Relaxed structures from a DFT study of Sc(CH3)I2 adsorbed on Al/Sc-terminated Al3Sc(111)

They can include metastable forms and reference structures, such as a clean host or a free molecule. Learned potentials proposed many of the starting structures, and made any amorphous part.

A slab (Al48CH3I2Sc17), relaxed in rev-vdW-DF2 with the first 32 atoms held:
71
Lattice="11.5808 0 0 -5.7904 10.0292 0 0 0 22.5" pbc="T T F"
Sc 0 0 6
Al 2.895 0 6
Sc 5.79 0 6
Al 8.686 0 6
Al -1.448 2.507 6
Al 1.448 2.507 6
Al 4.343 2.507 6
Al 7.238 2.507 6
Sc -2.895 5.015 6
Al 0 5.015 6
Sc 2.895 5.015 6
Al 5.79 5.015 6
Al -4.343 7.522 6
Al -1.448 7.522 6
Al 1.448 7.522 6
Al 4.343 7.522 6
Al 1.448 0.836 8.364
Al 4.343 0.836 8.364
Al 7.238 0.836 8.364
Al 10.133 0.836 8.364
Sc 0 3.343 8.364
Al 2.895 3.343 8.364
Sc 5.79 3.343 8.364
Al 8.686 3.343 8.364
Al -1.448 5.85 8.364
Al 1.448 5.85 8.364
Al 4.343 5.85 8.364
Al 7.238 5.85 8.364
Sc -2.895 8.358 8.364
Al 0 8.358 8.364
Sc 2.895 8.358 8.364
Al 5.79 8.358 8.364
Sc 2.893 1.673 10.71
Sc 8.687 1.694 10.686
Sc -0.019 6.673 10.686
Sc 5.786 6.689 10.707
Al 1.427 9.205 10.734
Al 0.014 1.693 10.793
Al 5.777 1.691 10.839
Al -1.43 4.169 10.75
Al 1.436 4.156 10.793
Al 4.346 4.161 10.809
Al 7.186 4.162 10.776
Al -2.906 6.74 10.776
Al 2.895 6.691 10.751
Al -4.325 9.2 10.809
Al -1.471 9.195 10.839
Al 4.338 9.191 10.75
Al 8.668 0.021 12.955
Al 1.421 7.526 12.955
Sc 8.665 5.026 13.058
Al 4.322 7.534 13.094
Al -1.443 2.582 13.16
Al 7.227 2.554 13.226
Al -0.062 4.973 13.16
Al 5.785 4.986 13.208
Al -4.32 7.541 13.208
Al -1.494 7.508 13.226
Al 1.436 2.514 13.252
Al 4.348 2.521 13.281
Sc 2.872 5.066 13.267
Al -2.904 10.018 13.281
Sc 5.734 10.024 13.267
Sc 0.082 9.982 13.389
Sc 2.554 8.555 15.304
H 5.494 0.176 15.693
C 0.661 9.649 15.801
I 10.666 0.009 16.151
I 2.429 5.803 16.151
H 7.076 0.295 16.429
H 0.384 8.771 16.428

A slab (Al48CH3I2Sc17), relaxed in rev-vdW-DF2 with the first 32 atoms held:
71
Lattice="11.5808 0 0 -5.7904 10.0292 0 0 0 22.5" pbc="T T F"
Sc 0 0 6
Al 2.895 0 6
Sc 5.79 0 6
Al 8.686 0 6
Al -1.448 2.507 6
Al 1.448 2.507 6
Al 4.343 2.507 6
Al 7.238 2.507 6
Sc -2.895 5.015 6
Al 0 5.015 6
Sc 2.895 5.015 6
Al 5.79 5.015 6
Al -4.343 7.522 6
Al -1.448 7.522 6
Al 1.448 7.522 6
Al 4.343 7.522 6
Al 1.448 0.836 8.364
Al 4.343 0.836 8.364
Al 7.238 0.836 8.364
Al 10.133 0.836 8.364
Sc 0 3.343 8.364
Al 2.895 3.343 8.364
Sc 5.79 3.343 8.364
Al 8.686 3.343 8.364
Al -1.448 5.85 8.364
Al 1.448 5.85 8.364
Al 4.343 5.85 8.364
Al 7.238 5.85 8.364
Sc -2.895 8.358 8.364
Al 0 8.358 8.364
Sc 2.895 8.358 8.364
Al 5.79 8.358 8.364
Sc 2.892 1.671 10.69
Sc 8.692 1.679 10.682
Sc -0.007 6.69 10.685
Sc 5.783 6.686 10.711
Al 0.004 1.702 10.836
Al 5.789 1.717 10.763
Al -1.428 4.178 10.829
Al 4.325 4.167 10.775
Al 7.255 4.17 10.762
Al -2.89 6.697 10.796
Al 2.873 6.689 10.778
Al -4.337 9.2 10.793
Al -1.484 9.175 10.762
Al 1.48 9.175 10.759
Al 4.338 9.216 10.762
Al 1.435 4.176 10.853
Al 5.808 4.824 12.977
Al 4.186 7.639 12.983
Sc -0.008 10.028 13.042
Al -4.237 7.589 13.092
Al 8.625 0.012 13.177
Al -1.419 2.536 13.233
Al 4.353 2.478 13.214
Al 7.231 2.451 13.193
Al -1.426 7.547 13.204
Al 1.416 7.561 13.207
Al -2.875 10.025 13.197
Al 1.452 2.533 13.277
Al 0.014 5.01 13.259
Sc 8.635 5.037 13.3
Sc 5.782 9.981 13.294
Sc 3.012 5.084 13.354
Sc 5.563 6.557 15.181
H 2.717 4.907 15.645
C 3.675 5.465 15.747
I 7.911 5.223 16.173
I 5.595 9.258 16.173
H 4.301 4.794 16.376
H 3.398 6.346 16.369

A slab (Al48CH3I2Sc17), relaxed in rev-vdW-DF2 with the first 32 atoms held:
71
Lattice="11.5808 0 0 -5.7904 10.0292 0 0 0 22.5" pbc="T T F"
Sc 0 0 6
Al 2.895 0 6
Sc 5.79 0 6
Al 8.686 0 6
Al -1.448 2.507 6
Al 1.448 2.507 6
Al 4.343 2.507 6
Al 7.238 2.507 6
Sc -2.895 5.015 6
Al 0 5.015 6
Sc 2.895 5.015 6
Al 5.79 5.015 6
Al -4.343 7.522 6
Al -1.448 7.522 6
Al 1.448 7.522 6
Al 4.343 7.522 6
Al 1.448 0.836 8.364
Al 4.343 0.836 8.364
Al 7.238 0.836 8.364
Al 10.133 0.836 8.364
Sc 0 3.343 8.364
Al 2.895 3.343 8.364
Sc 5.79 3.343 8.364
Al 8.686 3.343 8.364
Al -1.448 5.85 8.364
Al 1.448 5.85 8.364
Al 4.343 5.85 8.364
Al 7.238 5.85 8.364
Sc -2.895 8.358 8.364
Al 0 8.358 8.364
Sc 2.895 8.358 8.364
Al 5.79 8.358 8.364
Sc 2.881 1.692 10.696
Sc 8.681 1.675 10.711
Al -2.898 6.674 10.726
Al 2.902 6.711 10.738
Sc 5.788 6.676 10.699
Al -4.356 9.216 10.745
Al -0.022 1.698 10.805
Al 5.79 1.696 10.787
Al -1.446 4.173 10.805
Al 1.398 4.169 10.773
Al 4.369 4.156 10.757
Al 7.225 4.151 10.784
Sc -0.01 6.709 10.757
Al -1.486 9.189 10.785
Al 1.465 9.206 10.754
Al 4.305 9.184 10.811
Al -4.336 7.549 12.966
Al 2.896 0.062 13.065
Sc 2.904 5.005 13.051
Al 1.595 7.535 13.063
Sc -0.015 9.981 13.137
Al 1.424 2.557 13.192
Al 5.741 4.947 13.166
Al 0.003 4.968 13.218
Sc -2.912 5.065 13.236
Al -1.358 7.494 13.246
Al 4.341 7.494 13.226
Al -1.451 2.524 13.261
Al 4.363 2.506 13.257
Al 7.224 2.495 13.27
Sc -5.759 10.017 13.256
Al 2.894 10.012 13.262
C -0.598 8.311 15.181
H 0.119 9.168 15.237
Sc -3.157 8.272 15.31
H -0.002 7.44 15.506
H -1.214 8.53 16.102
I -3.221 5.594 16.195
I -5.223 9.913 16.248

A slab (Al48CH3I2Sc17), relaxed in rev-vdW-DF2 with the first 32 atoms held:
71
Lattice="11.5808 0 0 -5.7904 10.0292 0 0 0 22.5" pbc="T T F"
Sc 0 0 6
Al 2.895 0 6
Sc 5.79 0 6
Al 8.686 0 6
Al -1.448 2.507 6
Al 1.448 2.507 6
Al 4.343 2.507 6
Al 7.238 2.507 6
Sc -2.895 5.015 6
Al 0 5.015 6
Sc 2.895 5.015 6
Al 5.79 5.015 6
Al -4.343 7.522 6
Al -1.448 7.522 6
Al 1.448 7.522 6
Al 4.343 7.522 6
Al 1.448 0.836 8.364
Al 4.343 0.836 8.364
Al 7.238 0.836 8.364
Al 10.133 0.836 8.364
Sc 0 3.343 8.364
Al 2.895 3.343 8.364
Sc 5.79 3.343 8.364
Al 8.686 3.343 8.364
Al -1.448 5.85 8.364
Al 1.448 5.85 8.364
Al 4.343 5.85 8.364
Al 7.238 5.85 8.364
Sc -2.895 8.358 8.364
Al 0 8.358 8.364
Sc 2.895 8.358 8.364
Al 5.79 8.358 8.364
Sc 2.889 1.675 10.685
Sc 8.685 1.675 10.691
Sc -0.004 6.692 10.71
Sc 5.787 6.677 10.682
Al -0.003 1.713 10.762
Al -1.45 4.17 10.793
Al 1.441 4.169 10.796
Al 4.354 4.162 10.829
Al 7.214 4.16 10.836
Al -2.917 6.679 10.762
Al 2.911 6.676 10.762
Al -4.311 9.175 10.759
Al -1.461 9.211 10.778
Al 1.449 9.215 10.775
Al 4.302 9.172 10.763
Al 5.787 1.684 10.853
Sc -0.003 0.007 13.042
Al -1.626 7.599 12.983
Al 1.62 7.6 12.978
Al -0.005 4.89 13.092
Al 2.845 0.007 13.206
Al 8.716 0.005 13.214
Al -1.434 2.492 13.198
Al 1.436 2.476 13.205
Al 5.78 4.975 13.233
Al 4.388 7.556 13.194
Al 7.198 7.568 13.177
Al 4.353 2.497 13.26
Al 7.218 2.49 13.277
Sc -2.857 5.045 13.295
Sc 2.85 5.047 13.3
Sc -0.001 9.892 13.357
Sc -0.002 6.948 15.184
H 5.806 0.209 15.649
C 0.004 9.129 15.751
I -2.327 5.572 16.173
I 2.327 5.579 16.174
H -0.897 8.933 16.375
H 0.898 8.918 16.379
